Relaxed structures: P3112 V6C5(0001) on P-6m2 WC(11-20)

2 cells of V6C5(0001) on 3 of WC(11-20), with [11-20] along [1-100]; the film is strained by −0.9% and −3.3% in the plane and +1.4% along its normal. The learned potential PET-MAD placed the film on the substrate, for up to three pairs of terminations. DFT then relaxed up to 6 Å on each side of the interface, with the rest of the substrate held and the rest of the film rigid, and the same atoms of each slab alone.

The interface (54 C, 36 V and 24 W atoms), relaxed in r2SCAN+rVV10:
114
Lattice="0 5.0315 0 -8.4986 0 0 0 0 38.4" pbc="T T F"
W -5.666 2.423 6.539
W -2.833 2.423 6.539
W 0 2.423 6.539
C -7.081 0.961 6.572
C -4.248 0.961 6.572
C -1.415 0.961 6.572
W -5.665 0.006 7.836
W -2.832 0.006 7.836
W 0.001 0.006 7.836
C -7.083 3.365 7.868
C -4.25 3.365 7.868
C -1.417 3.365 7.868
C -7.084 0.836 9.337
C -4.251 0.836 9.337
C -1.418 0.836 9.337
W -5.666 2.526 9.337
W -2.833 2.526 9.337
W 0 2.526 9.337
W -8.498 0 10.782
W -5.665 0 10.782
W -2.832 0 10.782
C -7.084 3.351 10.786
C -4.252 3.351 10.786
C -1.419 3.351 10.786
C -7.084 0.844 12.221
C -4.244 0.84 12.226
C -1.418 0.84 12.232
W -5.662 2.516 12.241
W -2.833 2.515 12.246
W -0.002 2.515 12.245
W -0.001 0.006 13.671
C -7.079 3.345 13.695
C -4.242 3.349 13.703
C -1.421 3.348 13.709
W -5.664 5.027 13.659
W -2.832 5.03 13.675
C -4.249 0.834 15.099
C -7.076 0.871 15.067
C -1.419 0.87 15.145
W -5.68 2.516 15.149
W -2.813 2.528 15.191
W -0.003 2.534 15.187
W -2.82 0.001 16.545
C -7.065 3.447 16.535
W -5.675 4.984 16.506
W -0.001 5.009 16.502
C -1.442 3.469 16.61
C -4.227 3.367 16.659
C -4.049 2.157 17.426
C -7.069 0.83 17.711
V -5.565 1.41 18.827
V -2.79 1.365 18.837
V -4.188 3.824 18.841
V -7.028 3.944 18.784
V -1.365 3.909 18.764
V -8.412 1.366 18.979
C -8.438 3.067 19.916
C -5.603 3.072 19.945
C -2.761 3.054 19.943
C -4.17 0.518 19.954
C -1.353 0.507 19.974
C -7.038 0.536 20.067
V -4.186 2.105 21.146
V -6.922 2.293 21.142
V -1.443 2.265 21.129
V -8.45 4.592 21.143
V -5.675 4.772 21.126
V -2.695 4.767 21.14
C -5.602 1.374 22.375
C -2.755 1.359 22.373
C -7.002 3.883 22.384
C -1.359 3.879 22.383
V -6.929 0.46 23.599
V -4.187 0.639 23.609
V -2.68 2.975 23.599
V -8.436 3.155 23.609
V -1.444 0.458 23.667
V -5.693 2.974 23.667
C -7.027 2.19 24.789
C -4.201 2.2 24.798
C -1.35 2.177 24.78
C -8.451 4.716 24.798
C -5.599 4.693 24.78
C -2.777 4.706 24.789
V -8.358 1.407 25.915
V -4.109 3.923 25.915
V -5.621 1.223 25.976
V -2.873 1.408 25.977
V -1.372 3.739 25.976
V -7.122 3.923 25.977
C -7.044 0.494 27.207
C -4.199 0.498 27.206
C -8.449 3.014 27.206
C -2.795 3.01 27.207
V -7.11 2.117 28.384
V -2.861 4.633 28.384
V -4.119 2.12 28.451
V -1.362 2.267 28.457
V -8.368 4.636 28.451
V -5.611 4.783 28.457
C -8.435 1.34 29.627
C -5.615 1.333 29.622
C -2.779 1.328 29.63
C -7.028 3.844 29.63
C -1.366 3.849 29.622
C -4.186 3.855 29.627
V -1.433 0.438 30.671
V -5.682 2.953 30.671
V -4.105 0.434 30.756
V -7.025 0.612 30.756
V -8.354 2.95 30.756
V -2.776 3.127 30.756
C -7.002 2.173 31.866
C -2.753 4.689 31.866

The strained slab of P3112 V6C5(0001) alone (30 C and 36 V atoms), relaxed in r2SCAN+rVV10:
66
Lattice="0 5.0315 0 -8.4986 0 0 0 0 28" pbc="T T F"
C -4.138 2.189 6.93
C -8.387 4.705 6.93
V -5.48 1.394 8.018
V -2.797 1.393 8.017
V -7.046 3.909 8.017
V -1.23 3.91 8.018
V -8.387 1.242 8.103
V -4.137 3.758 8.103
C -4.138 0.5 9.148
C -8.388 3.016 9.148
C -6.98 0.485 9.165
C -1.295 0.486 9.169
C -5.544 3.002 9.169
C -2.731 3.001 9.165
V -1.39 2.219 10.348
V -5.639 4.734 10.348
V -4.14 2.049 10.378
V -6.891 2.22 10.357
V -8.389 4.564 10.378
V -2.642 4.735 10.357
C -5.56 1.32 11.59
C -2.708 1.315 11.592
C -6.957 3.83 11.592
C -1.311 3.835 11.59
V -6.883 0.413 12.809
V -4.141 0.592 12.819
V -2.634 2.929 12.809
V -8.39 3.108 12.819
V -1.398 0.411 12.877
V -5.647 2.927 12.877
C -6.981 2.144 14
C -1.304 2.131 13.991
C -4.155 2.153 14.009
C -5.553 4.646 13.991
C -8.405 4.669 14.009
C -2.731 4.66 14
V -8.312 1.36 15.125
V -4.063 3.876 15.125
V -5.575 1.177 15.186
V -2.827 1.361 15.187
V -1.326 3.693 15.186
V -7.076 3.877 15.187
C -6.998 0.447 16.418
C -4.153 0.452 16.416
C -8.403 2.967 16.416
C -2.749 2.963 16.418
V -7.064 2.071 17.595
V -2.815 4.586 17.595
V -4.073 2.074 17.662
V -1.316 2.22 17.668
V -8.322 4.59 17.662
V -5.565 4.736 17.668
C -8.389 1.293 18.838
C -5.569 1.287 18.833
C -2.733 1.281 18.841
C -6.982 3.797 18.841
C -4.14 3.809 18.838
C -1.32 3.802 18.833
V -1.387 0.391 19.882
V -5.636 2.907 19.882
V -4.059 0.388 19.966
V -6.979 0.565 19.967
V -8.308 2.904 19.966
V -2.73 3.081 19.967
C -6.956 2.127 21.077
C -2.707 4.643 21.077
